Relaxed surfaces of TcAs4 (P-1)

Miller indices refer to the conventional cell with roughly a = 5.6 Å, b = 6.4 Å, c = 6.4 Å, alpha = 112.5°, beta = 85.5°, gamma = 115.8°. A slab's termination, or an adsorbate's site, needn't be the most stable one. Unless it was free, the lattice is the bulk crystal's, which may come from another functional.

A (001) slab (24 As and 6 Tc atoms), relaxed in r2SCAN:
30
Lattice="5.6399 0 0 -2.7904 5.7948 0 0 0 30.4965" pbc="T T F"
As -0.289 1.037 7.253
As -0.238 4.458 7.428
As 2.03 1.022 8.071
Tc 3.794 2.813 8.136
As 2.085 4.603 8.241
As 1.602 0.194 10.407
As 4.369 2.423 10.361
Tc 2.738 4.23 10.612
As 1.025 2.511 11.104
As 3.891 0.212 11.395
As 3.019 4.44 13.148
As 0.283 2.139 13.45
Tc 4.167 0.444 13.932
As -0.322 4.469 14.09
As 2.562 2.256 14.244
As 4.809 0.061 16.253
As -0.739 3.643 16.406
Tc 3.203 1.873 16.565
As 1.447 0.178 17.047
As 1.56 3.672 17.348
As 3.479 2.105 19.102
As -2.085 5.601 19.392
Tc 1.841 3.882 19.885
As 0.128 2.123 20.089
As 0.21 5.689 20.135
As 2.494 3.509 22.256
As -0.3 1.296 22.425
Tc 0.786 5.299 22.36
As -0.822 3.654 23.068
As 2.019 1.28 23.244

A (001) slab (24 As and 6 Tc atoms), relaxed in r2SCAN:
30
Lattice="5.6399 0 0 -2.7904 5.7948 0 0 0 30.2593" pbc="T T F"
As -2.038 5.311 7.227
As 0.847 2.931 7.292
As 0.312 5.264 7.996
Tc 4.85 1.286 8.085
As 3.135 3.053 8.176
As -0.194 0.949 10.288
As -0.176 4.488 10.299
Tc 3.768 2.743 10.764
As 2.12 0.966 11.073
As 2.098 4.518 11.165
As 4.395 2.391 13.134
As 1.641 0.154 13.346
Tc 2.771 4.163 13.478
As 1.032 2.482 13.958
As 3.941 0.2 14.246
As 3.011 4.436 16.013
As 0.28 2.153 16.301
Tc 4.181 0.472 16.782
As -0.328 4.481 16.913
As 2.557 2.244 17.125
As 4.854 0.117 19.094
As -0.807 3.67 19.186
Tc 3.184 1.892 19.495
As 1.488 0.147 19.96
As 1.507 3.687 19.971
As 3.817 1.582 22.083
Tc 2.102 3.349 22.174
As -1.79 5.166 22.263
As 0.465 1.705 22.967
As 0.561 5.119 23.032

A (11-1) slab (32 As and 8 Tc atoms), relaxed in r2SCAN:
40
Lattice="7.2823 0 0 1.7692 8.6171 0 0 0 25.1886" pbc="T T F"
As 1.806 0.645 7.108
As 5.504 0.478 7.249
As 5.39 6.118 7.32
As 1.832 5.679 7.814
Tc 3.923 4.389 8.148
Tc 6.969 4.452 8.094
As 1.776 2.88 8.181
As 5.499 2.562 8.492
As 5.334 8.267 8.544
As 1.873 8.115 8.565
As 7.185 4.937 10.369
As 1.781 1.858 10.484
As 3.717 4.745 10.461
As 5.516 1.52 10.724
Tc 0.264 0.028 11.02
Tc 3.408 0.102 10.989
As 7.215 7.22 11.36
As 3.662 6.904 11.554
As 1.728 3.933 11.739
As 5.549 3.752 11.829
As 0.111 0.543 13.449
As 3.572 0.724 13.359
As 7.229 6.189 13.634
As 3.676 5.873 13.829
Tc 1.575 4.448 14.169
Tc 5.713 4.374 14.199
As 3.605 2.956 14.465
As 7.34 2.618 14.705
As 7.173 8.347 14.728
As 3.705 8.155 14.82
As 5.556 4.825 16.645
As 1.735 4.977 16.624
As 3.622 1.913 16.696
Tc 5.198 0.087 17.041
As 7.345 1.596 17.007
Tc 2.152 0.024 17.095
As 1.776 7.414 17.374
As 3.617 3.998 17.939
As 5.5 6.974 17.869
As 7.316 3.831 18.081

A (100) slab (24 As and 6 Tc atoms), relaxed in r2SCAN with the first 10 atoms held:
30
Lattice="6.3925 0 0 2.2838 6.0125 0 0 0 28.0084" pbc="T T F"
As 0.624 0.545 12.315
As 4.882 3.288 12.273
As 4.591 0.875 12.807
As 2.616 4.144 12.849
As 5.729 3.918 14.44
As 1.622 1.199 14.489
Tc 3.912 0.217 15.076
Tc 1.671 3.68 15.1
As 3.961 2.698 15.686
As 8.531 5.992 15.735
As 4.414 0.799 7.183
As 2.585 4.051 7.244
As 6.553 4.402 7.702
As 2.216 1.676 7.801
As 5.287 1.467 9.378
As 3.566 4.737 9.385
Tc 1.257 1.228 10.026
Tc 5.852 3.747 10.047
As 3.564 0.223 10.634
As 1.793 3.536 10.651
As 5.253 5.765 17.3
As 7.418 3.055 17.383
As 0.714 0.633 17.901
As 4.987 3.354 17.851
As 3.756 0.343 19.518
As 1.973 3.621 19.723
Tc 6.126 0.178 19.988
Tc 4.341 2.646 19.991
As 4.103 5.042 20.6
As 6.559 2.365 20.946

A (1-11) slab (24 As and 6 Tc atoms), relaxed in r2SCAN:
30
Lattice="6.4575 0 0 2.0729 6.981 0 0 0 26.6481" pbc="T T F"
As 1.307 1.511 7.276
As 1.765 5.086 7.837
As 4.188 0.744 8.327
As 5.072 3.997 8.357
Tc 0.144 0.153 8.924
Tc 0.962 3.16 8.983
As 4.578 6.236 9.337
As 3.402 2.678 9.608
As 7.777 5.266 10.496
As 6.506 1.754 10.788
As 5.585 5.909 11.512
As 4.373 2.403 11.849
As 2.403 4.997 12.747
As 1.205 1.378 12.892
Tc 3.497 0.526 13.349
Tc 4.739 4.483 13.299
As 7.031 3.631 13.756
As 5.833 0.012 13.901
As 3.863 2.606 14.799
As 4.724 6.081 15.136
As 1.73 3.254 15.86
As 2.532 6.723 16.153
As 4.834 2.33 17.04
As 5.731 5.753 17.312
Tc 0.817 1.848 17.666
Tc 1.635 4.856 17.724
As 3.164 1.012 18.291
As 4.048 4.264 18.321
As 2.086 6.904 18.811
As 6.929 3.497 19.372

A (01-1) slab (24 As and 6 Tc atoms), relaxed in r2SCAN:
30
Lattice="5.6399 0 0 2.3726 6.885 0 0 0 27.9458" pbc="T T F"
As 3.23 3.507 7.058
As 3.833 5.896 7.267
As 6.654 3.617 7.893
As 5.043 0.092 8.075
Tc 4.806 2.473 8.902
Tc 5.689 5.485 9.009
As 3.074 0.928 10.03
As 4.079 4.283 10.405
As 0.772 1.7 10.574
As 1.794 5.04 10.759
As 2.553 6.868 12.253
As 1.203 3.296 12.431
As 3.536 0.727 12.495
As 4.537 4.11 12.838
Tc 4.319 6.416 13.924
Tc 2.917 2.534 14.022
As 2.699 4.84 15.108
As 1.328 1.338 15.451
As 6.033 5.654 15.515
As 4.683 2.083 15.692
As 5.442 3.91 17.187
As 4.092 0.365 17.372
As 3.157 4.667 17.541
As 1.79 1.137 17.916
Tc 1.547 3.465 18.937
Tc 2.43 6.478 19.044
As 5.46 1.973 19.871
As 6.222 5.333 20.053
As 3.403 3.054 20.678
As 4.006 5.443 20.888
